Relaxed structures from a DFT study of an O vacancy holding one H in amorphous In-Ga-Zn oxide (In:Ga:Zn = 2:1:2)

They can include metastable forms and reference structures, such as a clean host or a free molecule. Learned potentials proposed many of the starting structures, and made any amorphous part.

A periodic cell (Ga14HIn28O90Zn28, charge +1), relaxed in r2SCAN:
161
Lattice="12.7228 0 0 0 12.7228 0 0 0 12.7228" pbc="T T T"
O 4.915 8.969 0.165
Ga 4.571 10.855 0.283
O 2.791 10.989 0.299
Ga 1.747 12.488 0.261
Zn 8.869 0.989 0.394
Zn 0.972 6.657 0.35
O 12.627 2.561 0.504
O 3.546 3.69 0.484
O 5.229 0.61 0.566
In 8.608 7.112 0.585
O 7.731 9.136 0.573
Ga 1.786 2.735 0.667
Zn 1.421 9.529 0.659
In 5.376 2.664 0.765
O 6.645 4.211 0.781
O 7.961 11.981 0.812
O 9.505 5.218 1.004
O 12.467 8.124 1.116
Ga 11.324 12.244 1.069
O 10.524 10.522 1.234
O 2.332 1.106 1.354
Ga 8.691 10.471 1.436
O 0.365 11.902 1.374
O 6.573 6.794 1.576
O 2.38 6.688 1.708
O 7.586 1.858 1.79
O 10.345 0.852 1.912
Zn 3.222 4.973 1.948
In 5.918 8.748 2.046
O 5.282 10.901 2.036
Zn 11.617 2.41 2.118
In 6.5 12.701 2.1
O 1.665 3.809 2.293
O 9.624 7.656 2.395
Ga 11.476 7.87 2.63
O 1.813 9.532 2.677
Zn 1.221 0.182 2.877
In 9.857 5.354 3.014
Ga 2.599 7.878 3.049
Zn 3.592 10.638 3.177
O 8.616 10.416 3.293
O 4.408 5.035 3.434
O 11.744 6.215 3.379
In 8.771 1.909 3.522
O 10.456 3.348 3.491
In 6.282 5.936 3.545
O 4.232 8.697 3.458
O 0.178 1.741 3.599
Ga 1.355 3.153 3.925
O 6.842 8.12 3.852
O 11.595 9.161 3.936
Zn 10.482 10.905 3.898
O 12.147 11.853 3.919
O 2.658 12.1 3.942
Zn 8.727 8.418 3.985
Zn 0.605 10.319 3.993
O 7.015 0.405 4.064
O 8.118 5.252 4.144
O 2.118 7.091 4.689
Zn 0.278 6.189 4.816
O 9.799 0.877 5.015
O 0.428 4.292 5.103
Zn 3.548 5.621 5.08
In 7.716 11.411 5.067
In 11.835 0.776 5.152
O 5.763 10.655 5.175
Zn 2.974 0.716 5.307
O 2.419 2.511 5.28
Zn 11.299 3.69 5.293
O 7.838 2.719 5.445
In 5.487 8.534 5.415
Zn 6.302 1.624 5.543
O 5.342 6.418 5.53
O 9.461 7.674 5.576
O 9.576 10.631 5.694
O 0.682 9.953 5.946
Zn 8.339 4.581 5.964
In 11.164 8.79 5.999
H 5.579 3.628 6.196
O 4.813 0.835 6.348
O 12.595 7.277 6.398
In 1.855 8.329 6.446
O 10.166 4.533 6.537
Zn 8.957 1.619 6.633
In 4.371 11.286 6.559
O 3.817 9.142 6.718
O 12.179 2.325 6.799
O 2.784 5.1 6.828
Zn 8.224 7.357 6.947
O 2.621 12.275 6.89
O 11.701 12.432 6.924
O 7.853 12.633 6.869
In 1.368 3.453 6.963
O 6.702 8.595 7.225
In 5.513 5.074 7.265
In 0.811 11.484 7.427
O 7.59 5.572 7.636
In 9.901 11.46 7.595
O 10.928 9.638 7.87
In 4.237 1.647 8.231
Zn 12.68 6.645 8.216
O 9.802 2.055 8.309
Ga 11.689 1.174 8.39
In 10.821 3.95 8.402
O 0.097 4.726 8.355
O 4.627 6.552 8.442
O 1.797 7.512 8.41
O 5.377 11.078 8.39
Ga 6.884 12.189 8.386
O 2.31 2.414 8.538
Ga 2.896 5.987 8.465
In 4.965 8.596 8.618
O 0.579 0.37 8.915
O 4.858 3.655 8.859
O 9.058 7.777 8.882
Zn 7.723 9.255 8.868
O 8.248 11.085 9.025
O 6.221 1.059 9.066
O 0.695 10.371 9.122
O 10.686 12.49 9.319
Ga 10.562 8.759 9.417
Zn 6.451 3.062 9.69
In 8.264 5.929 9.678
O 12.025 7.636 9.826
O 3.627 0.361 9.906
O 11.893 2.585 9.911
O 10.303 5.313 9.916
Zn 4.003 11.185 9.949
Ga 1.907 1.193 10.014
O 2.383 5.185 9.988
O 3.541 9.314 10.024
O 6.483 8.482 10.09
Zn 9.055 1.973 10.164
O 8.087 3.764 10.166
In 1.414 8.817 10.202
In 0.664 4.078 10.371
In 12.363 11.651 10.48
O 10.349 10.076 10.713
Zn 9.357 11.827 10.704
In 3.84 4.073 10.987
O 8.062 0.517 11.076
Ga 11.289 6.336 11.072
In 5.931 0.534 11.219
O 5.421 2.606 11.339
O 2.024 2.738 11.299
O 1.098 0.195 11.38
O 5.485 11.213 11.431
O 4.53 5.986 11.574
O 7.72 6.059 11.673
Zn 6.527 9.38 11.703
Zn 11.559 1.876 11.783
O 12.717 5.497 11.816
Zn 3.841 7.736 11.766
O 0.293 10.065 11.785
O 9.666 2.453 12.046
O 10.221 7.52 11.959
O 1.968 8.006 12.028
O 11.02 12.629 11.989
In 8.414 4.063 12.393
In 11.257 9.244 12.457
Zn 5.956 5.838 12.717

A periodic cell (Ga14HIn28O90Zn28, charge +1), relaxed in HSE06:
161
Lattice="12.7228 0 0 0 12.7228 0 0 0 12.7228" pbc="T T T"
O 4.882 8.917 0.209
Zn 0.9 6.695 0.324
Ga 4.556 10.805 0.288
Ga 1.772 12.489 0.291
Zn 8.896 0.991 0.436
O 2.795 10.983 0.442
O 12.63 2.571 0.514
O 3.534 3.642 0.517
O 5.265 0.645 0.577
In 8.612 7.123 0.576
O 7.712 9.133 0.58
Ga 1.776 2.737 0.697
Zn 1.343 9.587 0.695
In 5.383 2.677 0.76
O 6.695 4.171 0.772
O 7.979 11.975 0.808
O 9.506 5.238 0.985
Ga 11.339 12.21 1.027
O 12.444 8.131 1.114
O 10.517 10.501 1.173
O 2.304 1.113 1.387
Ga 8.696 10.464 1.431
O 0.371 11.873 1.366
O 2.533 6.755 1.558
O 6.587 6.795 1.587
O 7.63 1.851 1.818
O 10.384 0.804 1.887
Zn 3.232 4.96 1.956
O 5.31 10.898 2.017
Zn 11.598 2.374 2.121
In 5.947 8.757 2.062
In 6.524 12.701 2.077
O 1.652 3.845 2.313
O 9.614 7.656 2.386
Ga 11.453 7.888 2.625
O 1.785 9.489 2.703
Zn 1.194 0.16 2.89
In 9.854 5.357 2.985
Ga 2.635 7.869 3.018
Zn 3.583 10.648 3.135
O 8.633 10.411 3.288
O 4.428 5.063 3.424
O 11.727 6.234 3.371
O 4.244 8.707 3.432
O 10.431 3.365 3.456
O 0.163 1.736 3.605
In 8.734 1.952 3.568
In 6.295 5.955 3.557
Ga 1.337 3.14 3.925
O 6.842 8.129 3.864
O 11.57 9.164 3.944
Zn 10.48 10.917 3.938
O 12.163 11.844 3.948
O 2.645 12.088 3.937
O 7.03 0.376 4.028
Zn 8.731 8.419 3.982
Zn 0.613 10.303 4.036
O 8.133 5.279 4.133
O 2.131 7.057 4.63
Zn 0.295 6.151 4.78
O 9.854 0.997 5.035
O 0.398 4.263 5.099
Zn 3.578 5.603 5.093
In 7.679 11.406 5.061
In 11.862 0.767 5.172
O 5.745 10.658 5.179
Zn 2.97 0.702 5.316
O 2.391 2.498 5.277
Zn 11.269 3.665 5.266
O 7.801 2.731 5.44
In 5.484 8.54 5.416
O 5.352 6.432 5.529
Zn 6.36 1.475 5.604
O 9.454 7.721 5.596
O 9.529 10.746 5.704
Zn 8.329 4.582 5.952
In 11.222 8.707 5.982
O 0.682 9.883 5.973
H 5.562 3.69 6.246
O 4.757 0.855 6.372
O 12.635 7.218 6.381
In 1.885 8.273 6.424
O 10.151 4.476 6.54
Zn 8.966 1.662 6.646
In 4.369 11.274 6.574
O 7.658 0.079 6.747
O 3.815 9.122 6.678
O 12.194 2.307 6.828
O 2.75 5.118 6.826
O 2.598 12.203 6.855
O 11.766 12.41 6.923
In 1.363 3.452 6.956
Zn 8.22 7.398 6.976
O 6.667 8.604 7.225
In 5.541 5.117 7.292
In 0.831 11.427 7.452
O 7.603 5.59 7.643
In 10.003 11.42 7.595
O 10.893 9.561 7.812
In 4.261 1.723 8.231
Zn 12.703 6.641 8.225
O 9.819 2.044 8.332
Ga 6.894 12.27 8.329
Ga 11.731 1.167 8.403
In 10.845 3.925 8.389
O 0.101 4.717 8.363
O 1.808 7.505 8.407
O 5.421 11.141 8.358
O 2.312 2.43 8.521
Ga 2.896 5.969 8.478
O 4.616 6.562 8.45
In 4.923 8.601 8.629
Zn 7.689 9.32 8.841
O 0.614 0.354 8.936
O 4.857 3.697 8.897
O 9.012 7.795 8.901
O 8.28 11.15 8.88
O 6.243 1.1 9.093
O 0.545 10.317 9.115
O 10.731 12.469 9.301
Ga 10.548 8.743 9.394
Zn 6.444 3.071 9.725
In 8.287 5.921 9.666
O 11.991 7.617 9.804
O 3.447 9.519 9.775
O 3.672 0.454 9.881
O 11.919 2.579 9.914
O 10.303 5.294 9.885
Zn 4.044 11.295 9.878
Ga 1.936 1.209 10.01
O 2.395 5.172 10.002
O 6.449 8.563 10.056
Zn 9.043 1.974 10.171
O 8.086 3.774 10.189
In 1.484 8.869 10.175
In 0.674 4.078 10.363
In 12.407 11.678 10.493
O 10.284 10.046 10.684
Zn 9.373 11.826 10.658
In 3.824 4.038 11.007
Ga 11.28 6.325 11.038
O 8.072 0.492 11.062
In 5.955 0.532 11.236
O 2.014 2.739 11.3
O 1.223 0.126 11.366
O 5.411 2.598 11.354
O 5.443 11.224 11.454
O 4.493 5.899 11.712
O 7.737 6.076 11.656
Zn 6.458 9.329 11.718
Zn 11.556 1.902 11.791
O 12.7 5.488 11.795
O 0.271 10.078 11.784
O 10.234 7.499 11.963
O 1.913 8.044 12.006
O 11.076 12.637 11.956
O 9.662 2.446 12.05
Zn 3.668 7.455 12.345
In 8.446 4.07 12.383
In 11.242 9.236 12.399
Zn 6.025 5.804 12.718

A periodic cell (Ga14HIn28O90Zn28, charge +1), relaxed in r2SCAN:
161
Lattice="12.7228 0 0 0 12.7228 0 0 0 12.7228" pbc="T T T"
Zn 6.062 5.547 0.119
O 6.644 3.684 0.2
O 4.869 9.059 0.228
Ga 4.681 11.177 0.295
Ga 1.722 12.456 0.309
O 5.042 0.459 0.375
Zn 8.843 1.09 0.433
Zn 0.943 6.704 0.367
O 12.469 2.604 0.546
In 8.567 7.149 0.577
O 7.684 9.168 0.589
O 2.87 11.061 0.575
Ga 1.563 2.818 0.688
O 3.426 3.497 0.659
Zn 1.452 9.566 0.683
O 7.903 12.116 0.909
H 6.89 3.181 1.023
O 9.376 5.21 1.007
Ga 11.278 12.275 1.044
O 12.462 8.136 1.123
O 10.452 10.569 1.214
O 2.184 1.172 1.4
Ga 8.601 10.558 1.429
O 0.312 11.912 1.384
O 6.575 6.713 1.583
O 2.506 6.771 1.625
O 10.338 0.85 1.943
In 4.176 1.901 1.915
O 7.716 2.028 1.854
Zn 3.209 4.982 1.938
In 5.928 8.801 2.032
In 6.436 0.253 2.119
O 5.366 10.991 2.071
Zn 11.533 2.421 2.196
O 1.557 3.902 2.34
O 9.625 7.624 2.395
Ga 11.474 7.87 2.633
O 1.805 9.516 2.693
Zn 1.06 0.132 2.959
In 9.84 5.379 2.999
Zn 3.564 10.714 2.982
Ga 2.639 7.893 3.067
O 8.634 10.393 3.284
O 4.373 5.096 3.446
O 11.753 6.211 3.359
O 4.257 8.724 3.456
O 0.136 1.78 3.64
In 8.765 1.986 3.624
O 10.453 3.418 3.562
In 6.274 5.967 3.57
O 6.846 8.108 3.835
Zn 10.519 10.903 3.818
O 11.629 9.182 3.905
O 2.617 12.119 3.881
Ga 1.301 3.196 3.97
Zn 8.737 8.439 3.962
Zn 0.65 10.317 4.039
O 12.181 11.87 3.975
O 7.144 0.446 4.093
O 8.104 5.249 4.158
O 2.105 7.085 4.679
Zn 0.234 6.211 4.832
In 7.77 11.417 5.036
O 9.846 1.054 5.122
Zn 3.492 5.619 5.088
In 11.853 0.795 5.222
O 0.428 4.331 5.183
O 5.828 10.673 5.209
Zn 2.989 0.726 5.254
O 2.408 2.533 5.286
Zn 11.297 3.694 5.377
In 5.505 8.583 5.394
O 7.734 2.779 5.534
O 5.32 6.419 5.531
O 9.517 7.717 5.539
Zn 6.278 1.573 5.555
O 9.666 10.691 5.646
Zn 8.378 4.606 5.982
In 11.204 8.864 5.983
O 0.669 9.937 5.981
O 4.781 0.78 6.313
O 12.598 7.303 6.411
In 1.866 8.316 6.466
In 4.367 11.292 6.533
O 10.18 4.572 6.617
Zn 8.882 1.669 6.703
O 3.828 9.111 6.682
O 12.22 2.344 6.848
O 2.588 12.244 6.818
O 2.86 5.123 6.894
Zn 8.312 7.442 6.93
O 7.937 12.583 6.888
In 1.404 3.467 7.005
O 11.734 12.442 6.971
O 6.699 8.549 7.224
In 5.58 5.342 7.269
In 0.826 11.477 7.475
O 7.64 5.668 7.596
In 9.902 11.5 7.586
O 5.508 3.356 7.661
O 10.876 9.658 7.857
In 4.3 1.667 8.24
Zn 12.667 6.687 8.229
O 9.808 2.078 8.331
O 5.406 11.018 8.336
Ga 11.705 1.198 8.415
O 0.098 4.771 8.392
O 1.803 7.495 8.447
Ga 6.912 12.111 8.375
In 10.794 3.979 8.494
O 2.392 2.487 8.594
Ga 2.908 5.991 8.557
O 4.646 6.561 8.63
In 4.958 8.646 8.636
O 9.097 7.798 8.888
Zn 7.724 9.241 8.892
O 0.604 0.396 8.952
O 6.284 0.976 9.004
O 0.561 10.329 9.131
O 8.28 11.05 9.052
Zn 6.518 3.097 9.277
O 10.677 12.524 9.332
Ga 10.592 8.814 9.428
In 8.238 6.009 9.663
O 12.009 7.645 9.843
O 3.465 9.469 9.832
O 3.624 0.372 9.856
O 11.924 2.618 9.904
Zn 4.049 11.247 9.915
Ga 1.936 1.216 10.035
O 8.071 3.804 9.996
Zn 8.977 1.92 10.116
O 2.506 5.106 10.063
O 10.251 5.29 10.065
O 6.492 8.433 10.087
In 1.482 8.874 10.218
In 0.691 4.127 10.362
O 5.072 2.666 10.522
In 12.358 11.671 10.501
O 10.381 10.117 10.733
Zn 9.328 11.863 10.709
O 8.008 0.547 11.111
Ga 11.293 6.381 11.105
In 5.85 0.734 11.158
In 3.779 4.002 11.346
O 5.517 11.243 11.347
O 1.181 0.145 11.393
O 1.898 2.739 11.387
Zn 11.545 1.895 11.739
O 7.677 6.063 11.661
Zn 6.361 9.391 11.673
O 0.009 5.528 11.831
O 0.325 10.106 11.834
O 9.68 2.434 11.951
O 10.218 7.552 12.005
O 1.963 8.049 12.049
O 11.036 12.658 11.969
O 4.406 5.843 12.077
In 8.572 4.127 12.154
Zn 3.759 7.56 12.413
In 11.263 9.287 12.481

A periodic cell (Ga14HIn28O90Zn28, charge +1), relaxed in HSE06:
161
Lattice="12.7228 0 0 0 12.7228 0 0 0 12.7228" pbc="T T T"
Zn 6.072 5.573 0.112
O 4.86 9.051 0.249
O 6.66 3.714 0.258
Zn 0.928 6.725 0.35
Ga 4.685 11.193 0.314
Ga 1.733 12.455 0.308
O 5.059 0.459 0.38
Zn 8.854 1.094 0.467
O 12.474 2.62 0.548
In 8.572 7.161 0.566
O 7.681 9.172 0.597
O 2.879 11.066 0.61
Ga 1.563 2.815 0.697
O 3.41 3.494 0.665
Zn 1.437 9.576 0.681
O 7.895 12.123 0.926
O 9.377 5.232 0.996
Ga 11.287 12.259 1.007
H 6.905 3.203 1.07
O 12.444 8.145 1.117
O 10.44 10.569 1.169
O 2.184 1.171 1.394
Ga 8.598 10.564 1.43
O 0.316 11.911 1.367
O 6.586 6.729 1.586
O 2.5 6.773 1.62
O 10.357 0.824 1.912
In 4.175 1.898 1.905
O 7.722 2.033 1.888
Zn 3.202 4.979 1.956
In 5.923 8.805 2.038
In 6.44 0.264 2.128
O 5.372 10.993 2.078
Zn 11.519 2.402 2.192
O 1.567 3.884 2.359
O 9.623 7.628 2.385
Ga 11.466 7.878 2.629
O 1.792 9.501 2.699
Zn 1.044 0.131 2.949
In 9.838 5.388 2.978
Zn 3.541 10.717 2.955
Ga 2.641 7.891 3.065
O 8.636 10.395 3.281
O 4.392 5.116 3.442
O 11.735 6.226 3.366
O 10.431 3.435 3.524
O 4.255 8.721 3.452
O 0.116 1.772 3.649
In 6.283 5.978 3.564
In 8.739 2.033 3.66
O 6.831 8.11 3.839
Zn 10.517 10.896 3.828
O 11.618 9.178 3.913
O 2.597 12.116 3.871
Ga 1.288 3.175 3.979
Zn 8.729 8.436 3.951
O 12.18 11.866 3.977
O 7.16 0.437 4.095
O 8.109 5.258 4.141
Zn 0.65 10.313 4.058
O 2.111 7.083 4.676
Zn 0.238 6.188 4.826
In 7.758 11.412 5.039
O 9.888 1.176 5.137
Zn 3.51 5.626 5.095
In 11.858 0.774 5.229
O 0.41 4.308 5.181
O 5.835 10.664 5.234
Zn 2.982 0.701 5.263
O 2.386 2.508 5.29
Zn 11.279 3.654 5.348
In 5.501 8.577 5.397
Zn 6.275 1.539 5.54
O 7.707 2.787 5.543
O 5.34 6.408 5.54
O 9.496 7.754 5.553
O 9.649 10.74 5.641
Zn 8.386 4.616 5.971
In 11.214 8.835 5.979
O 0.673 9.911 5.994
O 4.771 0.775 6.326
O 12.603 7.291 6.403
In 1.87 8.299 6.463
O 10.183 4.534 6.608
In 4.376 11.277 6.551
Zn 8.88 1.693 6.723
O 3.827 9.097 6.671
O 2.584 12.186 6.797
O 12.231 2.328 6.867
O 2.835 5.115 6.883
O 7.928 12.614 6.873
In 1.405 3.451 7
Zn 8.307 7.464 6.958
O 11.753 12.426 6.965
O 6.671 8.54 7.231
In 5.606 5.361 7.285
In 0.829 11.458 7.481
O 7.654 5.668 7.604
In 9.914 11.493 7.579
O 5.48 3.397 7.724
O 10.845 9.636 7.828
In 4.311 1.674 8.234
Zn 12.676 6.678 8.223
O 5.427 11.037 8.33
Ga 11.718 1.187 8.42
O 9.819 2.082 8.353
O 0.12 4.761 8.393
O 1.809 7.485 8.441
Ga 6.922 12.14 8.364
In 10.839 3.956 8.464
Ga 2.902 5.968 8.546
O 2.4 2.469 8.573
O 4.629 6.562 8.612
In 4.935 8.635 8.632
O 9.068 7.806 8.912
Zn 7.692 9.254 8.905
O 0.612 0.382 8.956
O 6.286 0.99 9.019
O 8.286 11.061 9.015
O 0.533 10.317 9.127
Zn 6.489 3.111 9.332
O 10.696 12.505 9.31
Ga 10.582 8.815 9.413
In 8.281 5.979 9.659
O 3.637 0.385 9.824
O 11.993 7.645 9.819
O 3.437 9.502 9.771
O 11.941 2.617 9.905
Zn 4.082 11.26 9.904
Ga 1.953 1.21 10.024
O 8.06 3.811 10.033
O 10.281 5.288 10.006
Zn 8.977 1.945 10.136
O 2.523 5.074 10.051
O 6.442 8.478 10.089
In 1.489 8.885 10.206
In 0.704 4.121 10.359
In 12.38 11.676 10.498
O 5.092 2.659 10.603
O 10.365 10.102 10.722
Zn 9.342 11.866 10.682
O 8.017 0.543 11.107
Ga 11.294 6.378 11.074
In 5.871 0.727 11.17
O 1.24 0.102 11.374
O 1.896 2.729 11.38
In 3.772 3.993 11.363
O 5.502 11.251 11.363
O 7.696 6.071 11.648
Zn 11.537 1.919 11.745
Zn 6.339 9.396 11.694
O 0.014 5.535 11.798
O 0.311 10.1 11.824
O 11.069 12.667 11.939
O 9.669 2.449 11.975
O 10.231 7.537 11.999
O 1.962 8.061 12.031
O 4.403 5.83 12.084
In 8.556 4.131 12.18
Zn 3.743 7.542 12.448
In 11.255 9.279 12.457
